Relaxed crystal structures

Mn4Pd3Pt (I4/mmm), relaxed in r2SCAN:
{"group": "I4/mmm", "cell": {"a": 5.695, "c": 7.243}, "sites": [["Mn", "8f", 0.25, 0.25, 0.25], ["Pt", "2a", 0, 0, 0], ["Pd", "2b", 0, 0, 0.5], ["Pd", "4c", 0, 0.5, 0]]}

Mn2RhPt (Pmmm), relaxed in r2SCAN:
{"group": "Pmmm", "cell": {"a": 2.791, "b": 3.63, "c": 5.604}, "sites": [["Mn", "2q", 0, 0, 0.2433], ["Rh", "1f", 0.5, 0.5, 0], ["Pt", "1h", 0.5, 0.5, 0.5]]}

Mn4Rh3Pt (I4/mmm), relaxed in r2SCAN:
{"group": "I4/mmm", "cell": {"a": 5.566, "c": 7.202}, "sites": [["Mn", "8f", 0.25, 0.25, 0.25], ["Pt", "2a", 0, 0, 0], ["Rh", "2b", 0, 0, 0.5], ["Rh", "4c", 0, 0.5, 0]]}

Mn4Rh3Pt (R-3m), relaxed in r2SCAN:
{"group": "R-3m", "cell": {"a": 4.323, "c": 21.18}, "sites": [["Mn", "6c", 0, 0, 0.1239], ["Mn", "6c", 0, 0, 0.3739], ["Rh", "3a", 0, 0, 0], ["Rh", "6c", 0, 0, 0.2492], ["Pt", "3b", 0, 0, 0.5]]}

Mn2RhPt (I4/mmm), relaxed in r2SCAN:
{"group": "I4/mmm", "cell": {"a": 3.955, "c": 7.262}, "sites": [["Mn", "4d", 0, 0.5, 0.25], ["Rh", "2a", 0, 0, 0], ["Pt", "2b", 0, 0, 0.5]]}

Mn4Rh2IrPt (I4/mmm), relaxed in r2SCAN:
{"group": "I4/mmm", "cell": {"a": 5.544, "c": 7.229}, "sites": [["Mn", "8f", 0.25, 0.25, 0.25], ["Pt", "2a", 0, 0, 0], ["Ir", "2b", 0, 0, 0.5], ["Rh", "4c", 0, 0.5, 0]]}

Mn4Rh2PdPt (I4/mmm), relaxed in r2SCAN:
{"group": "I4/mmm", "cell": {"a": 5.622, "c": 7.211}, "sites": [["Mn", "8f", 0.25, 0.25, 0.25], ["Pt", "2a", 0, 0, 0], ["Pd", "2b", 0, 0, 0.5], ["Rh", "4c", 0, 0.5, 0]]}

Mn2PtN (P63/mmc), relaxed in r2SCAN:
{"group": "P6_3/mmc", "cell": {"a": 2.912, "c": 13.133}, "sites": [["Mn", "4f", "1/3", "2/3", 0.0896], ["Pt", "2d", "1/3", "2/3", 0.75], ["N", "2a", 0, 0, 0]]}

Mn2PtN (I-4m2), relaxed in r2SCAN:
{"group": "I-4m2", "cell": {"a": 2.849, "c": 12.456}, "sites": [["Mn", "4e", 0, 0, 0.3529], ["Pt", "2a", 0, 0, 0], ["N", "2c", 0, 0.5, 0.25]]}

Mn5Rh4Pt (R-3m), relaxed in r2SCAN:
{"group": "R-3m", "cell": {"a": 4.314, "c": 26.442}, "sites": [["Mn", "6c", 0, 0, 0.1012], ["Mn", "6c", 0, 0, 0.299], ["Mn", "3b", 0, 0, 0.5], ["Rh", "6c", 0, 0, 0.2005], ["Rh", "6c", 0, 0, 0.3991], ["Pt", "3a", 0, 0, 0]]}

Mn4Rh3Pt (P4/mmm), relaxed in r2SCAN:
{"group": "P4/mmm", "cell": {"a": 4.307, "c": 6.089}, "sites": [["Mn", "4i", 0, 0.5, 0.246], ["Rh", "1a", 0, 0, 0], ["Rh", "1b", 0, 0, 0.5], ["Rh", "1c", 0.5, 0.5, 0], ["Pt", "1d", 0.5, 0.5, 0.5]]}

Mn4Rh3Pt (P4/mmm), relaxed in r2SCAN:
{"group": "P4/mmm", "cell": {"a": 5.567, "c": 3.594}, "sites": [["Mn", "4k", 0.2531, 0.2531, 0.5], ["Pt", "1a", 0, 0, 0], ["Rh", "1c", 0.5, 0.5, 0], ["Rh", "2f", 0, 0.5, 0]]}
